Relaxed structures: amorphous Y73Ti27 oxide

A learned potential made each cell by melting and quenching, and DFT then relaxed it at 0 K.

A cell of the glass, with its volume free (O62Ti10Y28), relaxed in r2SCAN+rVV10:
100
Lattice="10.9365 0 0 0 10.9365 0 0 0 10.9365" pbc="T T T"
O 1.322 2.81 0.184
O 0.533 5.419 0.24
Y 0.725 9.436 0.508
O 2.02 0.25 0.668
Ti 9.968 6.46 0.723
Y 3.894 7.545 0.7
O 6.052 3.116 0.883
O 8.17 7.134 0.91
O 5.312 5.755 1.24
Y 2.311 4.47 1.276
O 5.458 0.162 1.358
Y 7.424 4.916 1.525
Ti 6.23 9.451 1.531
Y 8.833 0.575 1.682
O 10.755 7.669 1.934
O 2.446 8.837 1.859
Y 1.044 1.735 2.107
O 3.343 2.232 2.168
O 9.49 5.356 2.187
O 10.693 10.647 2.231
O 7.867 9.484 2.264
Y 3.445 10.726 2.337
O 3.019 6.239 2.458
O 5.08 8.543 2.607
Y 5.412 2.313 2.864
O 7.266 1.124 3.027
O 9.909 2.206 3.053
O 1.345 3.88 3.114
Ti 4.918 6.048 3.175
Y 8.776 7.725 3.307
O 7.446 3.627 3.429
O 6.789 6.337 3.407
Y 1.528 7.739 3.427
O 4.765 4.325 3.742
O 1.71 0.355 3.751
Y 10.289 4.235 3.847
O 4.523 0.003 4.198
O 10.677 8.903 4.341
Ti 10.851 10.651 4.263
Ti 8.126 2.015 4.357
Y 2.742 4.36 4.801
O 9.346 6.16 4.799
O 4.176 6.747 4.751
O 9.222 0.526 4.947
Y 5.196 8.866 5.025
O 1.483 6.286 5.091
Y 7.366 4.989 5.183
O 2.739 8.85 5.227
O 7.551 8.842 5.262
O 9.02 3.386 5.51
Y 2.9 0.258 5.74
O 6.837 1.735 5.697
O 0.833 3.807 5.948
O 0.654 0.154 5.986
O 6.353 6.775 6.183
Ti 2.741 7.291 6.24
O 3.249 2.526 6.275
Y 10.409 2.041 6.626
Y 10.701 6.113 6.613
Y 7.566 10.733 6.598
Ti 8.02 7.701 6.746
O 5.929 4.26 6.766
O 5.136 10.487 6.764
O 3.263 5.329 6.919
O 9.765 8.16 7.026
Ti 5.142 5.91 7.26
O 8.53 5.869 7.272
O 4.223 7.736 7.309
Y 5.26 2.096 7.391
O 1.37 7.576 7.457
O 9.519 0.144 7.594
Ti 2.089 3.642 7.644
Y 0.35 9.715 7.743
O 7.279 8.722 8.037
O 2.452 10.549 7.966
O 1.01 2.285 8.257
O 9.268 2.677 8.425
O 0.765 4.911 8.369
O 7.274 0.78 8.568
Y 7.766 4.325 8.559
Y 4.305 9.563 8.645
O 3.364 3.275 8.936
O 5.848 5.838 8.937
O 6.136 3.043 9.156
Ti 9.077 0.774 9.333
O 4.497 0.718 9.416
Y 1.466 6.677 9.518
Y 2.329 1.214 9.701
O 10.786 10.704 9.74
Y 10.587 3.595 10.017
Y 8.046 8.417 10.071
O 2.579 8.508 10.082
O 10.365 7.76 10.185
Y 4.879 4.408 10.283
O 8.762 4.929 10.439
Y 6.265 1.27 10.479
O 3.144 5.741 10.534
O 8.084 10.52 10.672
O 5.778 8.713 10.795
O 9.248 1.904 10.878

A cell of the glass, with its volume free (O62Ti10Y28), relaxed in r2SCAN+rVV10:
100
Lattice="10.9004 0 0 0 10.9004 0 0 0 10.9004" pbc="T T T"
O 3.203 1.847 0.168
O 2.3 10.22 0.157
O 10.788 4.975 0.348
O 7.173 4.921 0.413
O 9.211 2.968 0.5
O 5.1 3.408 0.759
O 7.723 9.012 0.943
O 5.506 0.627 0.968
Y 7.701 6.849 1.237
O 4.796 9.041 1.164
O 8.265 0.81 1.356
O 0.873 2.208 1.358
Y 3.039 3.747 1.487
Y 7.107 2.834 1.564
Ti 10.622 3.573 1.577
Y 3.502 0.19 1.787
Y 0.571 6.776 1.954
O 10.505 9.03 2.055
O 5.686 6.644 2.183
O 2.755 7.759 2.244
Y 10.39 0.319 2.258
O 1.123 4.544 2.642
Y 7.001 10.356 2.627
O 9.332 6.33 2.65
Ti 4.459 8.077 2.734
O 3.188 2.042 3.099
O 9.765 2.843 3.189
O 4.241 4.411 3.224
O 6.985 4.23 3.293
O 6.516 1.48 3.543
Ti 5.621 5.475 3.616
O 4.175 9.725 3.596
O 8.895 10.691 3.803
O 7.175 8.518 3.929
O 1.095 0.361 3.981
O 0.716 7.471 4.036
Y 1.136 2.739 4.085
O 4.398 6.865 4.316
Y 9.63 8.551 4.299
Y 4.873 2.582 4.39
Y 8.91 4.957 4.355
Y 2.126 9.103 4.436
Y 8.314 1.621 4.892
O 6.98 6.113 5.019
O 10.784 4.119 5.384
O 9.537 6.646 5.645
O 5.165 4.505 5.741
Ti 6.944 7.947 5.685
Y 0.774 6.129 5.761
O 0.292 9.517 5.895
O 2.646 4.968 5.993
Ti 3.837 6.366 6.038
Ti 1.098 0.424 6.116
O 10.163 1.238 6.065
O 1.804 2.196 6.107
O 7.791 3.637 6.074
O 2.548 7.631 6.084
O 5.237 8.336 6.254
O 8.395 8.882 6.333
O 2.747 10.373 6.285
O 4.768 1.832 6.476
O 7.306 0.653 6.611
Ti 6.669 5.045 6.688
Y 4.91 10.549 7.021
Y 3.332 3.327 7.341
Y 10.698 3.045 7.355
O 7.067 6.81 7.402
Y 9.202 10.608 7.518
O 4.556 5.986 7.765
O 0.791 6.863 7.837
Y 1.53 8.902 7.816
Y 9.322 7.139 7.875
O 0.87 0.341 8.016
Y 6.716 2.232 8.01
O 10.076 4.948 8.252
Ti 5.345 7.74 8.312
O 6.309 9.258 8.302
O 6.944 4.449 8.451
O 10.267 8.993 8.581
O 9.15 2.076 8.717
O 3.645 8.624 8.676
O 1.553 3.296 8.777
O 4.714 3.167 9.021
O 5.13 0.578 9.057
Y 1.136 5.522 9.545
O 8.229 10.55 9.609
Y 8.757 4.529 9.906
Y 1.394 1.122 10.067
Y 5.284 5.057 10.105
O 5.587 7.339 10.08
O 6.987 2.126 10.236
O 8.898 6.92 10.154
Ti 8.752 1.192 10.437
Ti 4.948 1.875 10.439
Y 6.24 9.798 10.39
O 0.981 7.546 10.716
Y 9.866 8.939 10.72
O 3.105 5.507 10.773
Y 3.11 8.094 10.839
O 10.426 0.318 10.851

A cell of the glass, with its volume free (O64Ti11Y28), relaxed in r2SCAN+rVV10:
103
Lattice="11.013 0 0 0 11.013 0 0 0 11.013" pbc="T T T"
O 2.27 3.461 0.092
Ti 2.368 8.359 0.127
O 5.038 6.719 0.181
Y 9.949 7.887 0.171
O 4.359 1.321 0.456
O 3.979 9.489 0.467
O 9.177 9.889 0.528
Y 10.965 0.293 0.577
Y 9.087 4.149 0.706
O 0.889 9.143 0.831
O 6.975 0.566 0.998
O 10.613 2.455 1.031
Ti 2.723 2.059 1.269
Y 1.06 4.81 1.365
O 9.956 6.151 1.416
Ti 4.906 7.931 1.498
O 6.336 9.06 1.65
O 3.405 5.219 1.71
O 2.955 7.901 1.967
O 1.699 0.704 2.114
O 7.318 3.81 2.074
Y 5.064 0.129 2.169
Y 8.24 10.395 2.424
O 4.307 2.416 2.641
O 1.774 3.15 2.666
Y 5.275 4.504 2.83
O 1.195 6.192 2.998
O 5.129 6.878 3.04
Y 1.668 9.709 2.967
O 9.923 4.182 3.073
O 10.323 10.911 3.081
Ti 2.95 6.327 3.239
Y 10.97 2.067 3.293
O 8.603 8.467 3.52
O 3.702 10.117 3.517
Y 9.964 6.61 3.569
Ti 8.243 3.81 3.73
O 6.653 10.997 3.865
O 8.541 1.994 3.974
O 3.615 4.834 4.286
O 7.812 5.781 4.315
O 0.36 8.493 4.27
Y 3.073 2.71 4.512
Y 6.553 7.784 4.623
O 6.498 3.508 4.65
Ti 6.777 1.51 4.869
O 1.736 0.876 5.037
O 2.782 7.189 4.998
Y 9.706 9.724 5.13
O 4.93 1.433 5.295
O 0.726 3.194 5.338
O 0.137 6.043 5.426
Y 3.637 10.603 5.621
O 8.985 4.169 5.798
O 5.592 5.99 5.832
Ti 1.216 7.723 5.861
Ti 7.03 4.979 6.089
O 7.923 8.74 6.123
O 5.084 8.908 6.058
Ti 10.668 4.467 6.23
O 7.391 0.959 6.46
Ti 0.744 1.59 6.518
Y 3.465 5.411 6.522
O 10.437 0.326 6.578
O 3.521 3.32 6.603
O 2.141 9.296 6.594
O 10.67 8.59 6.715
Y 6.505 10.066 7.317
O 6.885 3.611 7.357
O 1.838 6.85 7.484
Y 5.132 2.263 7.56
O 10.546 2.884 7.644
O 7.658 6.079 7.567
O 4.403 0.05 7.705
O 10.353 5.63 7.795
O 1.76 1.135 7.901
Y 9.034 7.795 7.891
Y 3.827 8.266 7.856
Y 0.63 9.903 8.23
Y 8.9 1.054 8.292
O 4.394 6.205 8.443
O 8.476 9.933 8.498
Y 8.704 4.284 8.567
O 1.933 4.588 8.679
Ti 0.774 5.988 8.97
O 5.73 8.772 8.984
O 6.556 0.727 9.189
O 10.921 7.855 9.267
O 2.477 9.213 9.422
O 10.662 0.492 9.461
O 4.843 3.232 9.538
Y 6.394 6.549 9.453
Y 0.819 2.656 9.557
Y 3.674 0.1 9.809
O 8.643 2.536 9.923
O 8.14 7.717 10.028
O 10.748 4.754 10.196
Y 3.64 4.96 10.217
O 7.455 4.803 10.318
Y 7.221 9.847 10.413
O 1.906 6.589 10.643
O 1.923 1.034 10.684
Y 6.495 2.309 10.709

A cell of the glass, with its volume free (O62Ti10Y28), relaxed in r2SCAN+rVV10:
100
Lattice="10.9164 0 0 0 10.9164 0 0 0 10.9164" pbc="T T T"
Ti 5.434 0.086 0.026
Y 6.811 5.27 0.045
O 9.598 1.24 0.119
O 4.82 4.24 0.099
O 10.63 7.034 0.209
Y 2.335 8.545 0.234
O 6.51 1.611 0.448
O 4.019 1.236 0.567
O 1.725 2.63 0.927
Ti 3.869 5.774 0.882
O 10.649 4.576 1.256
O 8.859 8.681 1.313
O 5.906 9.953 1.425
O 0.726 9.563 1.503
Y 2.034 0.574 1.668
Y 8.896 2.854 1.669
Ti 1.61 4.186 1.722
O 8.308 6.083 1.662
O 5.401 6.388 1.707
Ti 10.072 6.268 1.781
Y 9.764 10.587 1.83
Y 5.138 2.61 1.991
O 2.479 6.755 2.024
Y 6.895 8.047 1.976
O 6.895 3.837 2.13
O 3.147 9.566 2.061
O 3.492 4.311 2.313
O 8.306 0.973 2.705
O 0.108 1.61 2.764
O 3.478 1.367 3.203
Y 1.392 8.589 3.335
Y 4.705 10.151 3.381
O 10.548 6.891 3.469
O 1.101 4.25 3.572
O 9.288 3.814 3.708
O 5.971 1.301 3.753
Y 7.349 4.975 3.884
O 10.297 9.705 3.853
Y 3.409 5.732 4.033
O 7.373 7.108 4.029
O 6.978 9.617 4.045
Ti 10.772 2.76 4.2
Ti 7.475 0.509 4.25
O 4.013 8.063 4.448
O 2.043 10.33 4.565
Y 9.094 8.227 4.818
Ti 3.095 1.213 4.942
O 5.323 5.373 4.935
O 9.521 1.424 5.025
O 1.383 1.836 5.338
Y 0.291 5.677 5.411
O 4.282 10.782 5.488
Y 5.828 7.531 5.584
Y 0.137 10.848 5.591
O 1.04 7.881 5.737
O 2.402 5.188 5.866
O 10.711 3.644 6.013
O 3.941 2.464 6.063
O 7.524 4.618 6.138
O 7.27 0.621 6.185
Y 2.931 8.945 6.255
O 9.391 6.624 6.384
Y 8.614 2.673 6.574
O 9.709 9.412 6.58
Y 1.867 3.326 6.984
Y 5.342 4.351 7.029
Y 5.25 0.88 7.229
O 4.326 7.123 7.249
O 6.919 8.4 7.244
O 1.442 10.641 7.561
Ti 8.267 5.628 7.66
O 4.246 9.787 7.789
Y 8.104 10.157 7.777
O 6.469 2.651 7.89
Y 10.831 7.916 7.866
O 0.715 5.759 8.037
O 9.195 1.19 8.148
O 9.093 4.131 8.198
O 3.538 4.173 8.298
O 6.594 5.645 8.521
Y 2.777 6.203 8.532
O 3.54 1.272 8.666
O 1.944 8.319 8.834
Ti 2.864 10.508 8.87
O 0.946 2.873 9.036
Y 5.444 8.211 8.959
O 9.195 6.626 9.089
O 6.463 10.843 9.247
Y 0.043 0.889 9.381
O 9.576 9.317 9.416
Y 7.731 2.054 9.651
Y 10.609 4.75 9.751
Y 3.13 2.952 10.095
O 3.976 6.938 10.326
O 4.124 9.686 10.256
O 1.749 10.815 10.381
O 7.109 7.652 10.548
Ti 8.981 7.973 10.475
O 8.443 3.883 10.659
O 2.137 4.995 10.874

A cell of the glass, with its volume free (O64Ti11Y28), relaxed in r2SCAN+rVV10:
103
Lattice="11.0952 0 0 0 11.0952 0 0 0 11.0952" pbc="T T T"
Y 6.1 5.531 0.159
O 6.944 10.083 0.192
O 0.797 6.064 0.292
O 1.71 9.098 0.266
O 10.227 9.161 0.401
Y 9.688 4.967 0.591
O 4.271 9.499 0.593
Y 2.724 4.858 0.77
Ti 0.478 7.793 0.815
O 6.781 7.633 1.05
Y 2.63 11.057 1.078
Y 7.422 0.959 1.399
Y 10.683 1.551 1.44
O 1.959 2.876 1.623
O 9.604 7.08 1.559
Ti 5.739 9.232 1.564
O 7.666 4.958 1.7
O 4.563 5.549 1.663
O 8.646 2.698 2.324
O 0.969 7.965 2.545
O 6.057 2.502 2.646
O 0.7 10.84 2.613
O 9.095 0.163 2.709
O 6.188 10.676 2.719
Y 10.062 9.359 2.805
Y 7.796 6.787 2.91
O 2.111 5.236 2.952
Ti 7.308 3.702 3.12
O 5.46 8.193 3.139
O 3.445 10.889 3.068
O 10.97 2.777 3.385
Ti 1.576 3.409 3.375
Y 4.33 6.355 3.545
Y 4.646 1.364 3.945
O 6.467 5.352 3.98
O 8.304 8.595 3.969
Y 1.919 9.748 4.024
Y 9.322 1.55 4.327
O 2.771 2.441 4.345
Y 0.799 6.47 4.313
O 9.61 5.944 4.399
Y 6.382 9.513 4.71
O 11.036 8.704 4.841
O 8.057 3.296 4.918
O 2.612 7.623 5.053
O 1.054 4.396 5.226
O 4.084 5.346 5.44
O 5.197 2.892 5.598
O 5.169 0.037 5.68
O 8.13 0.346 5.812
Y 9.282 7.624 5.793
O 5.395 7.718 5.847
Y 10.07 4.295 5.929
O 10.682 1.926 6.042
Y 6.24 4.865 6.131
O 1.754 10.654 6.05
Y 2.999 3.59 6.228
Ti 3.79 6.947 6.492
O 7.699 9.025 6.541
O 11.072 6.662 6.707
Y 6.613 1.766 6.758
Ti 0.643 0.868 7.023
O 7.956 6.205 7.032
Y 1.112 8.627 7.017
Ti 8.605 10.421 7.339
O 10.39 10.028 7.428
Y 3.711 10.83 7.434
O 2.095 1.871 7.472
O 3.339 8.47 7.521
O 2.564 5.743 7.571
O 7.399 3.65 7.762
O 5.069 6.06 7.794
Y 6.396 7.881 7.932
O 9.99 4.343 8.147
O 4.262 3.434 8.163
O 7.859 0.707 8.394
O 5.285 0.989 8.371
O 10.881 1.205 8.66
Ti 8.323 5.264 8.724
O 2.037 10.433 8.774
Ti 3.772 5.097 8.923
Y 0.516 5.867 8.868
O 7.96 9.446 8.984
O 5.26 9.611 8.96
O 0.904 8.002 9.123
Y 9.05 2.369 9.466
O 7.099 6.627 9.566
Ti 6.562 10.83 9.579
Y 1.454 2.288 9.745
Ti 4.845 2.311 9.744
O 2.098 4.393 9.684
O 9.598 6.324 9.824
Y 3.185 8.552 9.829
Y 0.109 10.234 9.822
O 3.854 6.478 10.223
O 8.036 4.227 10.282
O 3.466 1.489 10.494
O 4.704 4.019 10.511
O 6.333 1.466 10.556
Y 8.393 8.133 10.76
O 10.715 3.218 10.861
O 0.92 0.678 11.084
O 9.112 0.95 11.068

A cell of the glass, with its volume free (O62Ti10Y28), relaxed in r2SCAN+rVV10:
100
Lattice="11.1782 0 0 0 11.1782 0 0 0 11.1782" pbc="T T T"
O 5.901 2.682 0.119
O 0.144 8.554 0.089
O 5.148 11.148 0.069
Y 1.165 1.269 0.327
Ti 6.743 0.96 0.526
Ti 2.512 6.617 0.576
Y 4.019 3.687 0.66
Ti 0.301 4.152 0.813
O 2.442 10.71 0.867
O 8.603 1.31 0.977
Y 10.158 6.846 1.019
Y 6.804 8.6 1.036
O 10.866 11.006 1.129
O 2.841 2.124 1.69
O 11.089 2.587 1.717
O 2.153 4.692 1.977
Y 1.061 9.42 1.996
O 2.476 7.529 2.146
Y 3.966 0.261 2.316
Ti 9.502 0.405 2.309
O 6.134 1.195 2.324
O 10.715 5.088 2.279
O 5.575 6.939 2.27
O 8.414 10.091 2.337
O 8.267 7.26 2.592
O 5.459 9.697 2.704
O 7.592 4.397 2.808
O 11.083 7.69 2.812
O 4.532 3.766 2.968
Ti 6.938 6.098 3.093
Ti 2.853 3.273 3.339
O 2.605 10.073 3.517
Y 9.702 3.588 3.554
Y 1.237 6.056 3.606
Y 4.003 8.251 3.61
O 10.817 10.505 3.574
O 8.664 1.291 3.787
Y 9.508 8.702 3.825
Y 6.342 2.86 3.926
Y 6.875 10.811 3.925
O 3.008 1.646 4.249
Y 1.193 0.315 4.793
O 2.168 4.264 4.805
O 2.852 6.85 4.799
O 11.085 2.363 4.92
O 6.526 6.2 4.866
O 5.796 1.03 5.074
O 10.599 5.226 5.088
O 7.865 9.292 5.215
O 8.096 3.406 5.351
O 4.585 8.867 5.748
O 10.399 8.06 5.764
O 5.043 3.691 5.929
Y 9.257 1.634 6.124
Y 4.146 1.605 6.309
Y 3.602 5.524 6.289
Y 6.453 7.916 6.283
Ti 10.095 6.411 6.418
O 10.843 11.132 6.429
Y 0.648 3.814 6.536
O 2.674 10.86 6.457
Y 6.917 4.64 6.698
Y 9.313 9.632 7.016
O 8.356 6.39 7.085
Ti 3.337 9.204 7.151
O 2.064 2.219 7.328
O 8.22 0.276 7.477
O 5.467 6.243 7.484
O 10.235 2.82 7.716
O 0.022 6.032 7.727
O 2.856 7.46 7.651
O 2.373 4.616 7.941
O 7.392 8.859 8.004
Y 0.985 0.431 8.116
O 5.313 1.375 8.213
O 4.612 9.466 8.45
O 1.818 9.664 8.632
O 7.246 3.842 8.739
O 10.039 8.638 8.813
Y 6.603 10.771 8.819
Ti 2.551 3.123 9.024
Y 8.033 7.253 9.237
Y 0.904 7.706 9.171
Y 4.453 6.945 9.323
Ti 6.003 2.665 9.372
O 4.247 3.494 9.518
O 2.491 1.135 9.668
Y 9.309 2.575 9.68
O 10.712 0.79 9.799
O 7.378 1.459 9.835
Y 3.387 10.311 10.179
O 6.181 7.599 10.327
O 2.853 7.989 10.542
O 1.619 3.406 10.632
Y 9.749 10.004 10.657
O 10.029 4.305 10.904
O 7.513 10.351 10.871
O 3.918 5.697 11.083
O 0.892 6.052 11.115
O 8.67 7.937 11.151
